Relaxed structures from a DFT study of the 180° domain wall on (21-30) in wurtzite Al0.500Ga0.500N

They can include metastable forms and reference structures, such as a clean host or a free molecule. Learned potentials proposed many of the starting structures, and made any amorphous part.

The alloy with the wall at one place (54 Al, 54 Ga and 108 N atoms), relaxed in r2SCAN+rVV10:
216
Lattice="10.1658 0 -0.0015 0 8.3033 -0.0001 -0.0042 2.9635 27.8272" pbc="T T T"
N 7.808 0.264 0.347
N 2.707 0.242 0.372
Ga 4.672 0.248 0.411
Al 9.727 0.26 0.358
N 0.133 1.997 0.683
Ga 2.115 1.999 0.738
Al 7.204 1.986 0.728
N 5.295 2.006 0.787
N 7.803 5.54 1.4
N 2.754 5.589 1.436
Al 9.72 5.589 1.396
Al 4.658 5.579 1.452
N 0.136 7.349 1.679
Ga 7.183 7.339 1.71
Ga 2.082 7.353 1.731
N 5.244 7.323 1.779
Al 4.653 2.618 2.434
N 7.767 2.637 2.396
Ga 9.71 2.617 2.408
N 2.758 2.591 2.455
N 0.169 4.425 2.721
Al 7.165 4.392 2.736
Ga 2.104 4.388 2.768
N 5.266 4.379 2.767
Ga 9.719 7.962 3.438
N 7.778 7.93 3.469
N 2.745 7.99 3.451
Al 4.643 7.952 3.459
N 0.222 1.446 3.815
Al 2.122 1.425 3.802
N 5.205 1.426 3.801
Ga 7.158 1.43 3.791
N 7.746 5.003 4.431
N 2.773 4.99 4.483
Al 4.667 4.981 4.469
Ga 9.696 4.985 4.466
N 5.275 6.748 4.776
N 0.161 6.776 4.846
Ga 2.106 6.773 4.819
Al 7.174 6.759 4.814
N 2.724 1.971 5.509
Al 4.621 2.021 5.496
N 7.858 2.022 5.497
Al 9.748 2.004 5.5
N 0.164 3.76 5.829
Ga 2.115 3.791 5.848
N 5.202 3.789 5.838
Ga 7.16 3.798 5.842
N 7.81 7.307 6.513
N 2.707 7.4 6.549
Ga 4.647 7.354 6.519
Al 9.714 7.37 6.522
N 5.258 0.863 6.833
N 0.168 0.83 6.874
Al 2.082 0.836 6.876
Ga 7.2 0.826 6.875
Ga 9.7 4.386 7.549
N 2.769 4.392 7.569
Al 4.663 4.388 7.554
N 7.753 4.403 7.594
N 5.286 6.138 7.894
N 0.154 6.193 7.856
Ga 2.097 6.175 7.911
Al 7.182 6.174 7.894
N 2.681 1.384 8.581
Ga 4.637 1.435 8.579
N 7.827 1.439 8.614
Al 9.728 1.42 8.576
N 0.137 3.178 8.942
Ga 2.086 3.201 8.932
N 5.297 3.233 8.906
Al 7.195 3.197 8.933
Ga 4.638 6.769 9.623
N 7.768 6.796 9.579
Ga 9.723 6.769 9.605
N 2.682 6.784 9.661
Al 7.204 8.558 9.947
Al 2.081 8.544 9.953
N 0.184 8.582 9.952
N 5.315 8.557 9.955
N 2.71 3.833 10.648
N 7.812 3.76 10.63
Al 9.715 3.789 10.622
Ga 4.65 3.799 10.652
N 0.205 5.527 10.952
Al 2.103 5.58 10.991
Ga 7.173 5.568 10.967
N 5.235 5.6 11.05
N 2.693 9.104 11.647
Al 9.724 9.134 11.65
N 7.824 9.162 11.633
Ga 4.638 9.134 11.685
N 0.148 2.591 11.95
Ga 2.09 2.605 12.012
Al 7.192 2.604 12.002
N 5.302 2.617 12.058
N 2.713 6.172 12.692
Al 4.611 6.176 12.741
N 7.82 6.167 12.694
Ga 9.747 6.179 12.681
Al 2.106 7.927 12.983
Ga 7.196 7.949 12.993
N 0.185 7.98 12.983
N 5.205 7.917 13.059
Al 4.672 3.237 13.721
N 7.771 3.199 13.676
Ga 9.746 3.222 13.673
N 2.761 3.255 13.695
N 0.233 4.969 14.016
Al 2.135 4.971 14.026
N 5.201 4.99 14.076
Ga 7.191 4.969 14.055
Al 0.268 8.546 14.784
N 2.178 8.527 14.766
N 7.256 8.51 14.848
Al 5.356 8.559 14.821
N 9.844 1.96 15.134
Ga 2.808 1.979 15.152
N 4.804 2.005 15.158
Ga 7.865 1.978 15.185
N 2.234 5.564 15.808
Ga 0.251 5.587 15.851
Al 5.357 5.591 15.858
N 7.274 5.598 15.9
Ga 2.836 7.35 16.141
N 4.769 7.348 16.124
N 9.79 7.384 16.112
Al 7.898 7.346 16.155
Ga 0.272 2.611 16.841
Al 5.365 2.62 16.843
N 2.215 2.586 16.879
N 7.256 2.632 16.9
Ga 2.852 4.389 17.184
N 4.801 4.39 17.192
Al 7.866 4.391 17.205
N 9.759 4.388 17.194
N 7.315 7.982 17.844
Ga 0.283 7.964 17.865
N 2.242 7.968 17.896
Ga 5.365 7.96 17.872
Al 2.839 9.725 18.216
Al 7.877 9.739 18.232
N 9.762 9.736 18.216
N 4.737 9.778 18.222
N 7.268 4.948 18.915
Ga 0.271 4.975 18.922
N 2.217 5.02 18.903
Al 5.369 4.975 18.902
N 4.715 6.717 19.226
Al 2.816 6.77 19.236
Ga 7.906 6.763 19.236
N 9.846 6.78 19.271
Ga 0.259 10.32 19.937
N 2.205 10.315 19.879
Al 5.377 10.334 19.915
N 7.282 10.316 19.938
Ga 2.839 3.797 20.27
N 4.8 3.799 20.269
Al 7.874 3.786 20.281
N 9.774 3.805 20.322
N 2.177 7.341 20.92
Ga 5.363 7.345 20.949
Al 0.277 7.354 20.962
N 7.299 7.394 20.963
Ga 2.82 9.137 21.287
Al 7.9 9.145 21.3
N 9.796 9.09 21.302
N 4.764 9.161 21.254
N 7.263 4.344 21.987
Al 0.262 4.386 21.994
N 2.158 4.353 21.997
Al 5.367 4.381 21.976
Ga 2.82 6.152 22.317
Ga 7.903 6.16 22.33
N 9.857 6.156 22.293
N 4.777 6.134 22.351
Ga 0.256 9.737 23.027
Ga 5.38 9.738 23.002
N 7.343 9.73 23.016
N 2.209 9.767 23.015
Al 2.805 3.216 23.344
N 4.701 3.23 23.311
Al 7.909 3.201 23.346
N 9.802 3.255 23.366
Ga 0.278 6.76 24.045
Al 5.36 6.753 24.037
N 2.219 6.739 24.058
N 7.257 6.793 24.056
Ga 2.827 8.54 24.376
N 4.773 8.507 24.372
Al 7.899 8.541 24.383
N 9.789 8.546 24.425
N 2.169 3.834 25.014
Ga 5.364 3.806 25.049
N 7.308 3.754 25.049
Al 0.269 3.792 25.071
N 9.85 5.543 25.439
Al 2.807 5.567 25.407
N 4.704 5.601 25.388
Ga 7.914 5.565 25.421
Al 0.241 9.141 26.115
N 2.124 9.136 26.085
Ga 5.4 9.134 26.11
N 7.345 9.129 26.102
Ga 2.772 10.911 26.369
N 4.752 10.906 26.401
Al 7.908 10.896 26.396
N 9.832 10.907 26.398
Al 0.258 6.205 27.098
N 2.171 6.179 27.055
Ga 5.34 6.198 27.108
N 7.323 6.186 27.142
Ga 2.788 7.94 27.431
Al 7.908 7.921 27.435
N 9.826 7.94 27.439
N 4.769 7.968 27.493

The alloy with the wall at one place (54 Al, 54 Ga and 108 N atoms), relaxed in r2SCAN+rVV10:
216
Lattice="10.1658 0 0.0019 0 8.3033 -0.0001 0.0051 2.9634 27.8268" pbc="T T T"
N 2.748 0.23 0.342
N 7.819 0.207 0.412
Al 4.651 0.253 0.371
Al 9.725 0.252 0.376
N 0.151 1.969 0.719
Ga 2.136 1.986 0.742
N 5.202 2.003 0.717
Ga 7.193 1.978 0.737
N 2.764 5.579 1.387
Al 4.679 5.585 1.411
Ga 9.718 5.603 1.445
N 7.729 5.591 1.461
Ga 2.105 7.35 1.713
N 0.171 7.391 1.701
N 5.274 7.352 1.679
Al 7.161 7.353 1.724
Al 4.656 2.619 2.407
Ga 9.71 2.617 2.42
N 2.767 2.586 2.46
N 7.763 2.639 2.461
N 0.195 4.396 2.777
Ga 2.132 4.394 2.757
N 5.251 4.388 2.755
Al 7.149 4.393 2.77
Ga 4.634 7.964 3.429
N 7.763 7.992 3.407
N 2.683 7.965 3.473
Ga 9.719 7.969 3.453
N 0.228 1.445 3.802
Al 2.121 1.427 3.795
Al 7.165 1.437 3.795
N 5.275 1.47 3.782
N 7.76 4.942 4.474
N 2.757 5.032 4.485
Al 4.652 4.97 4.465
Ga 9.71 4.986 4.503
N 5.245 6.724 4.788
Al 2.099 6.768 4.807
Ga 7.181 6.771 4.806
N 0.196 6.78 4.851
N 2.769 2.01 5.461
Al 4.667 2.032 5.483
N 7.744 2.02 5.498
Ga 9.7 2.02 5.514
Ga 2.119 3.799 5.842
N 5.259 3.804 5.835
Al 7.167 3.79 5.848
N 0.17 3.806 5.901
N 2.695 7.343 6.496
Ga 4.636 7.354 6.515
N 7.827 7.398 6.529
Al 9.723 7.351 6.537
N 5.289 0.853 6.819
N 0.15 0.797 6.883
Ga 2.096 0.842 6.858
Al 7.183 0.839 6.868
N 7.816 4.349 7.539
Al 4.654 4.385 7.537
N 2.761 4.355 7.586
Al 9.715 4.389 7.577
N 5.225 6.142 7.914
N 0.139 6.155 7.872
Ga 2.096 6.153 7.898
Ga 7.179 6.166 7.891
Ga 4.66 1.433 8.567
N 7.742 1.428 8.582
Ga 9.702 1.442 8.607
N 2.704 1.469 8.589
Al 2.088 3.216 8.917
N 5.305 3.238 8.879
Al 7.194 3.207 8.913
N 0.188 3.254 8.942
N 2.736 6.737 9.64
Al 4.639 6.763 9.596
N 7.785 6.802 9.616
Ga 9.72 6.758 9.627
Ga 2.091 8.538 9.946
N 5.286 8.5 9.93
N 0.15 8.56 10.013
Al 7.18 8.551 9.953
N 2.685 3.828 10.598
Ga 4.636 3.807 10.613
N 7.832 3.767 10.606
Al 9.726 3.797 10.652
N 5.255 5.604 10.944
N 0.188 5.545 11.023
Al 2.083 5.571 10.98
Ga 7.19 5.567 10.989
N 2.735 9.141 11.67
Ga 4.666 9.138 11.668
N 7.793 9.132 11.661
Al 9.687 9.145 11.702
N 5.314 2.614 11.947
N 0.092 2.6 11.992
Ga 2.089 2.608 11.954
Al 7.23 2.602 11.956
N 2.692 6.163 12.641
Ga 4.672 6.211 12.667
N 7.813 6.203 12.699
Al 9.727 6.2 12.68
Ga 2.093 7.926 13.003
Al 7.212 7.938 13.006
N 0.102 7.95 13.026
N 5.299 7.963 13.047
N 7.351 3.237 13.731
Al 0.241 3.22 13.776
N 2.149 3.201 13.788
Ga 5.37 3.219 13.786
Ga 2.791 4.946 14.143
Al 7.905 4.967 14.122
N 9.82 4.956 14.102
N 4.766 4.981 14.163
N 2.158 8.54 14.831
Al 5.393 8.544 14.831
N 7.301 8.52 14.8
Al 0.246 8.553 14.813
Ga 2.836 2.004 15.12
Ga 7.916 2.011 15.115
N 9.853 2.011 15.101
N 4.784 1.984 15.153
Ga 0.276 5.588 15.815
Al 5.381 5.578 15.824
N 7.276 5.602 15.781
N 2.217 5.557 15.868
Al 7.892 7.358 16.141
N 9.78 7.384 16.129
N 4.808 7.349 16.159
Ga 2.857 7.354 16.156
Ga 0.293 2.616 16.849
Al 5.366 2.621 16.843
N 7.261 2.589 16.863
N 2.238 2.655 16.852
Al 2.847 4.392 17.206
N 4.756 4.393 17.18
Ga 7.896 4.393 17.185
N 9.837 4.409 17.234
N 7.288 7.972 17.833
Al 5.39 7.947 17.862
Ga 0.27 7.95 17.869
N 2.213 7.952 17.876
Ga 2.841 9.741 18.227
N 4.788 9.71 18.165
Al 7.9 9.724 18.203
N 9.798 9.746 18.252
N 2.21 4.944 18.897
Al 0.307 4.971 18.909
Al 5.346 4.983 18.887
N 7.231 4.977 18.908
N 9.841 6.71 19.234
Ga 2.852 6.751 19.243
N 4.816 6.769 19.231
Ga 7.895 6.768 19.241
Al 0.276 10.331 19.928
Ga 5.383 10.326 19.909
N 7.33 10.281 19.914
N 2.174 10.357 19.943
N 4.705 3.82 20.229
Al 2.803 3.798 20.279
Ga 7.936 3.792 20.267
N 9.892 3.804 20.278
Al 5.392 7.355 20.941
Ga 0.27 7.353 20.959
N 2.206 7.356 20.956
N 7.293 7.371 21.003
Ga 2.834 9.147 21.308
N 4.777 9.099 21.279
Al 7.91 9.137 21.294
N 9.805 9.165 21.269
Al 0.282 4.392 21.987
N 2.186 4.351 21.983
Ga 5.375 4.394 21.964
N 7.328 4.403 22.008
Ga 2.823 6.16 22.338
N 4.767 6.203 22.292
Al 7.919 6.168 22.324
N 9.82 6.141 22.355
Ga 0.291 9.739 23.008
Ga 5.371 9.732 23.016
N 7.33 9.771 22.977
N 2.242 9.74 23.061
N 4.696 3.218 23.341
Al 7.933 3.218 23.34
Al 2.806 3.209 23.355
N 9.829 3.247 23.363
N 7.329 6.724 24.024
Al 0.275 6.75 24.031
Ga 5.382 6.769 24.041
N 2.172 6.801 24.05
Al 2.826 8.539 24.39
Ga 7.919 8.54 24.364
N 9.86 8.506 24.381
N 4.723 8.552 24.418
N 7.32 3.826 25.018
Al 0.287 3.803 25.063
N 2.186 3.763 25.058
Ga 5.374 3.791 25.067
Ga 2.818 5.571 25.415
N 4.753 5.581 25.442
Al 7.922 5.57 25.394
N 9.818 5.558 25.367
N 2.27 9.132 26.104
Al 5.34 9.136 26.11
N 7.221 9.14 26.075
Ga 0.322 9.152 26.108
Al 2.831 10.9 26.388
N 4.752 10.881 26.424
Ga 7.89 10.905 26.382
N 9.881 10.949 26.415
N 7.261 6.155 27.047
Ga 0.254 6.201 27.085
N 2.228 6.233 27.121
Al 5.35 6.192 27.108
Al 2.858 7.943 27.436
N 4.777 7.935 27.444
Ga 7.84 7.932 27.438
N 9.806 7.96 27.446

The alloy with the wall at one place (54 Al, 54 Ga and 108 N atoms), relaxed in r2SCAN+rVV10:
216
Lattice="10.1658 0 0 0 8.3034 0 0.0104 2.963 27.8269" pbc="T T T"
N 2.749 0.229 0.341
N 7.821 0.206 0.411
Al 4.653 0.252 0.372
Al 9.727 0.251 0.373
N 0.153 1.968 0.717
Ga 2.138 1.985 0.741
N 5.204 2.002 0.717
Ga 7.194 1.977 0.736
N 2.766 5.578 1.387
Al 4.681 5.584 1.412
Ga 9.721 5.601 1.442
N 7.731 5.59 1.46
Ga 2.108 7.349 1.713
N 0.174 7.39 1.699
N 5.276 7.351 1.679
Al 7.163 7.352 1.723
Al 4.658 2.618 2.408
Ga 9.712 2.616 2.417
N 2.77 2.585 2.459
N 7.765 2.638 2.46
N 0.197 4.395 2.775
Ga 2.135 4.393 2.758
N 5.254 4.386 2.756
Al 7.152 4.392 2.77
Ga 4.637 7.963 3.429
N 7.765 7.991 3.405
Ga 9.722 7.968 3.449
N 2.686 7.964 3.473
N 0.231 1.444 3.799
Al 2.124 1.427 3.795
Al 7.168 1.436 3.794
N 5.278 1.47 3.782
N 7.763 4.941 4.474
N 2.76 5.031 4.486
Al 4.655 4.969 4.467
Ga 9.713 4.984 4.501
N 5.248 6.723 4.79
N 0.2 6.779 4.847
Al 2.103 6.767 4.807
Ga 7.184 6.77 4.803
N 2.772 2.009 5.46
Al 4.67 2.032 5.483
N 7.747 2.018 5.497
Ga 9.704 2.019 5.51
Ga 2.123 3.798 5.844
N 5.262 3.804 5.839
Al 7.17 3.788 5.848
N 0.174 3.804 5.9
N 2.7 7.342 6.496
Al 9.727 7.349 6.531
Ga 4.64 7.352 6.518
N 7.831 7.397 6.525
N 5.293 0.852 6.82
N 0.155 0.794 6.879
Ga 2.101 0.842 6.858
Al 7.187 0.837 6.867
N 7.82 4.347 7.54
Al 4.658 4.384 7.543
N 2.766 4.354 7.589
Al 9.72 4.388 7.575
N 5.228 6.143 7.92
N 0.144 6.154 7.865
Ga 2.1 6.153 7.896
Ga 7.18 6.165 7.884
Ga 4.662 1.435 8.565
N 7.747 1.423 8.579
Ga 9.706 1.44 8.597
N 2.709 1.467 8.588
N 0.194 3.247 8.939
Al 2.094 3.213 8.921
N 5.308 3.237 8.887
Al 7.196 3.199 8.911
N 2.745 6.743 9.64
Al 4.643 6.761 9.611
N 7.795 6.807 9.608
Ga 9.725 6.756 9.62
N 5.299 8.497 9.928
Ga 2.095 8.539 9.953
N 0.16 8.555 10.003
Al 7.188 8.55 9.959
N 2.693 3.828 10.604
Ga 4.639 3.818 10.626
N 7.839 3.754 10.604
Al 9.728 3.798 10.647
Al 2.094 5.567 10.949
N 5.243 5.605 10.942
Ga 7.223 5.551 10.938
N 0.175 5.536 10.977
N 7.795 9.144 11.642
N 2.729 9.162 11.645
Ga 4.696 9.164 11.634
Al 9.713 9.165 11.664
N 0.102 2.607 11.995
Ga 2.095 2.608 11.966
N 5.327 2.623 11.958
Al 7.236 2.596 11.966
N 2.163 6.159 12.732
Al 0.247 6.185 12.755
Ga 5.36 6.194 12.78
N 7.342 6.178 12.773
Ga 2.788 7.913 13.113
Al 7.9 7.92 13.087
N 9.823 7.929 13.091
N 4.762 7.957 13.151
N 7.358 3.239 13.739
Al 0.242 3.219 13.78
N 2.155 3.215 13.796
Ga 5.374 3.213 13.801
Ga 2.817 4.978 14.1
Al 7.923 4.984 14.091
N 9.811 4.974 14.069
N 4.752 4.992 14.153
Al 0.254 8.542 14.767
N 2.14 8.54 14.806
Al 5.391 8.538 14.803
N 7.277 8.507 14.762
Ga 2.829 2.015 15.127
Ga 7.911 2.01 15.118
N 9.853 2.004 15.096
N 4.783 1.983 15.162
Ga 0.278 5.59 15.814
Al 5.377 5.578 15.836
N 7.278 5.596 15.775
N 2.224 5.555 15.859
Al 7.884 7.355 16.14
N 9.779 7.39 16.118
Ga 2.851 7.355 16.162
N 4.809 7.353 16.163
Ga 0.29 2.61 16.845
Al 5.364 2.617 16.848
N 7.26 2.584 16.864
N 2.234 2.653 16.857
Al 2.843 4.394 17.2
N 4.754 4.39 17.182
Ga 7.894 4.392 17.178
N 9.836 4.407 17.224
N 7.286 7.973 17.829
Al 5.387 7.948 17.862
Ga 0.265 7.95 17.861
N 2.209 7.954 17.877
Ga 2.839 9.741 18.23
N 4.786 9.709 18.171
Al 7.9 9.722 18.205
N 9.796 9.746 18.251
N 2.208 4.944 18.894
Al 0.306 4.97 18.905
Al 5.344 4.982 18.888
N 7.23 4.975 18.905
N 9.839 6.709 19.228
Ga 2.85 6.751 19.242
N 4.815 6.768 19.232
Ga 7.894 6.765 19.238
Al 0.275 10.33 19.927
Ga 5.382 10.326 19.912
N 7.328 10.281 19.915
N 2.173 10.357 19.945
N 4.704 3.819 20.23
Al 2.802 3.799 20.278
Ga 7.935 3.791 20.265
N 9.891 3.804 20.273
Al 5.391 7.354 20.941
Ga 0.268 7.352 20.956
N 2.205 7.356 20.955
N 7.292 7.37 21
Ga 2.833 9.146 21.309
N 4.777 9.098 21.28
Al 7.909 9.135 21.294
N 9.804 9.164 21.267
Al 0.282 4.391 21.985
N 2.185 4.351 21.982
Ga 5.374 4.393 21.965
N 7.328 4.402 22.007
Ga 2.823 6.16 22.337
N 4.767 6.203 22.292
Al 7.919 6.168 22.323
N 9.82 6.141 22.351
Ga 0.291 9.739 23.008
Ga 5.371 9.731 23.017
N 7.33 9.77 22.977
N 2.242 9.74 23.061
N 4.696 3.217 23.341
Al 7.933 3.217 23.339
Al 2.806 3.209 23.354
N 9.829 3.246 23.36
Al 0.275 6.75 24.03
N 7.329 6.723 24.023
N 2.172 6.8 24.05
Ga 5.382 6.768 24.041
Al 2.826 8.539 24.39
Ga 7.92 8.539 24.364
N 9.86 8.505 24.379
N 4.723 8.551 24.418
N 7.32 3.825 25.017
Al 0.288 3.802 25.062
N 2.187 3.762 25.058
Ga 5.375 3.79 25.067
Ga 2.819 5.57 25.415
N 4.754 5.58 25.442
Al 7.922 5.57 25.393
N 9.819 5.557 25.363
N 2.271 9.132 26.105
Al 5.341 9.135 26.11
N 7.222 9.139 26.074
Ga 0.323 9.152 26.107
Al 2.832 10.899 26.388
N 4.753 10.88 26.424
Ga 7.891 10.904 26.381
N 9.881 10.948 26.411
N 7.263 6.154 27.046
Ga 0.256 6.2 27.084
N 2.229 6.232 27.12
Al 5.351 6.191 27.108
Al 2.86 7.943 27.437
N 4.779 7.934 27.445
Ga 7.841 7.931 27.437
N 9.807 7.959 27.443

The alloy with the wall at one place (54 Al, 54 Ga and 108 N atoms), relaxed in r2SCAN+rVV10:
216
Lattice="10.1658 0 0 0 8.3034 0 0.0104 2.963 27.8269" pbc="T T T"
N 2.751 0.23 0.343
N 7.823 0.207 0.415
Al 4.655 0.253 0.374
Al 9.729 0.253 0.376
N 0.155 1.97 0.72
Ga 2.14 1.986 0.743
N 5.206 2.002 0.719
Ga 7.196 1.978 0.739
N 2.768 5.579 1.389
Al 4.683 5.585 1.414
Ga 9.723 5.603 1.445
N 7.733 5.591 1.463
Ga 2.109 7.35 1.715
N 0.175 7.391 1.702
N 5.278 7.352 1.681
Al 7.165 7.353 1.726
Al 4.66 2.619 2.409
Ga 9.714 2.617 2.419
N 2.771 2.586 2.46
N 7.767 2.639 2.463
N 0.199 4.396 2.778
Ga 2.137 4.394 2.759
N 5.256 4.387 2.757
Al 7.153 4.393 2.772
Ga 4.639 7.964 3.431
N 7.767 7.992 3.41
N 2.688 7.964 3.475
Ga 9.724 7.969 3.453
N 0.233 1.445 3.802
Al 2.126 1.428 3.796
Al 7.17 1.437 3.797
N 5.28 1.47 3.783
N 7.764 4.942 4.477
N 2.761 5.032 4.487
Al 4.656 4.97 4.468
Ga 9.714 4.986 4.503
N 5.25 6.724 4.791
Al 2.104 6.767 4.809
Ga 7.186 6.771 4.809
N 0.201 6.78 4.853
N 2.774 2.01 5.461
Al 4.671 2.033 5.484
N 7.749 2.02 5.5
Ga 9.705 2.021 5.512
Ga 2.125 3.799 5.845
N 5.264 3.804 5.839
N 0.175 3.806 5.902
Al 7.172 3.79 5.851
N 2.701 7.343 6.497
Ga 4.641 7.353 6.519
N 7.832 7.398 6.532
Al 9.728 7.351 6.537
N 5.294 0.853 6.819
N 0.156 0.797 6.882
Ga 2.102 0.842 6.857
Al 7.189 0.839 6.87
N 7.821 4.349 7.543
Al 4.659 4.385 7.542
N 2.767 4.355 7.588
Al 9.72 4.39 7.576
N 5.231 6.143 7.919
N 0.144 6.155 7.874
Ga 2.102 6.152 7.899
Ga 7.184 6.166 7.896
Ga 4.664 1.432 8.566
N 7.748 1.428 8.582
Ga 9.707 1.442 8.601
N 2.71 1.469 8.585
Al 2.096 3.215 8.923
N 5.311 3.236 8.885
Al 7.2 3.206 8.92
N 0.195 3.253 8.941
N 2.743 6.739 9.64
Al 4.647 6.762 9.605
N 7.79 6.804 9.624
Ga 9.727 6.757 9.63
Ga 2.098 8.542 9.944
N 5.292 8.502 9.93
N 0.156 8.563 10.008
Al 7.186 8.556 9.956
N 2.685 3.82 10.604
Ga 4.641 3.805 10.615
N 7.837 3.762 10.613
Al 9.736 3.801 10.643
N 0.191 5.549 11.027
Al 2.093 5.569 10.971
N 5.253 5.605 10.956
Ga 7.192 5.566 10.989
N 2.738 9.146 11.663
Ga 4.674 9.132 11.666
N 7.799 9.139 11.664
Al 9.696 9.137 11.693
N 0.117 2.604 12.01
Ga 2.07 2.614 11.999
N 5.34 2.617 11.98
Al 7.226 2.613 11.994
N 2.715 6.151 12.653
Ga 4.652 6.181 12.71
N 7.827 6.186 12.73
Al 9.717 6.179 12.71
N 0.101 7.945 13.018
Ga 2.096 7.93 12.988
Al 7.215 7.94 13
N 5.298 7.953 13.042
N 2.743 3.205 13.687
Ga 4.716 3.225 13.694
Al 9.718 3.243 13.691
N 7.807 3.261 13.662
N 0.139 4.975 14.022
Ga 2.12 4.957 14.036
Al 7.216 4.988 14.044
N 5.305 4.995 14.076
N 2.15 8.529 14.822
Al 5.393 8.544 14.824
N 7.299 8.51 14.797
Al 0.244 8.563 14.8
Ga 7.872 1.992 15.149
N 9.86 2.01 15.106
Ga 2.817 1.97 15.164
N 4.803 1.964 15.178
N 7.296 5.613 15.829
Ga 0.246 5.604 15.861
N 2.234 5.553 15.872
Al 5.377 5.585 15.861
Ga 2.858 7.339 16.144
Al 7.898 7.357 16.145
N 9.779 7.399 16.127
N 4.806 7.349 16.157
Ga 0.287 2.617 16.837
Al 5.367 2.618 16.84
N 7.258 2.595 16.876
N 2.227 2.655 16.857
Al 2.848 4.392 17.193
N 4.753 4.387 17.182
Ga 7.898 4.397 17.192
N 9.833 4.404 17.241
N 7.288 7.979 17.836
Ga 0.274 7.958 17.871
N 2.216 7.951 17.869
Al 5.39 7.951 17.862
Ga 2.842 9.738 18.231
N 4.787 9.712 18.171
Al 7.903 9.725 18.213
N 9.799 9.751 18.252
N 2.213 4.942 18.893
Al 0.312 4.971 18.915
Al 5.346 4.982 18.891
N 7.23 4.977 18.917
N 9.842 6.711 19.23
Ga 2.853 6.751 19.239
N 4.817 6.769 19.23
Ga 7.895 6.769 19.241
Al 0.277 10.332 19.93
Ga 5.384 10.327 19.912
N 7.331 10.284 19.92
N 2.175 10.357 19.945
N 4.706 3.819 20.232
Al 2.805 3.799 20.278
Ga 7.937 3.794 20.273
N 9.894 3.805 20.279
Al 5.394 7.355 20.941
Ga 0.271 7.353 20.959
N 2.208 7.356 20.954
N 7.295 7.372 21.005
Ga 2.836 9.146 21.31
N 4.779 9.098 21.282
Al 7.911 9.137 21.298
N 9.807 9.165 21.269
Al 0.285 4.392 21.991
N 2.188 4.352 21.984
Ga 5.377 4.394 21.967
N 7.33 4.404 22.014
Ga 2.825 6.161 22.337
N 4.769 6.204 22.293
Al 7.921 6.169 22.326
N 9.823 6.142 22.354
Ga 0.293 9.74 23.01
Ga 5.374 9.732 23.018
N 7.332 9.772 22.981
N 2.245 9.74 23.062
N 4.698 3.218 23.343
Al 7.935 3.218 23.344
Al 2.809 3.209 23.355
N 9.831 3.247 23.364
N 7.332 6.725 24.027
Al 0.278 6.751 24.033
Ga 5.384 6.769 24.043
N 2.174 6.801 24.05
Al 2.829 8.539 24.392
Ga 7.922 8.54 24.367
N 9.862 8.506 24.381
N 4.725 8.552 24.42
N 7.322 3.826 25.021
Al 0.29 3.803 25.065
N 2.189 3.763 25.06
Ga 5.377 3.791 25.07
Ga 2.821 5.571 25.416
N 4.756 5.581 25.444
Al 7.924 5.571 25.396
N 9.821 5.559 25.366
N 2.273 9.132 26.106
Al 5.343 9.136 26.112
N 7.224 9.14 26.077
Ga 0.325 9.153 26.11
Al 2.834 10.9 26.39
N 4.755 10.881 26.425
Ga 7.893 10.905 26.385
N 9.884 10.949 26.415
N 7.265 6.156 27.049
Ga 0.258 6.201 27.086
N 2.232 6.233 27.122
Al 5.354 6.192 27.11
Al 2.862 7.943 27.438
N 4.781 7.934 27.446
Ga 7.843 7.932 27.44
N 9.809 7.96 27.446
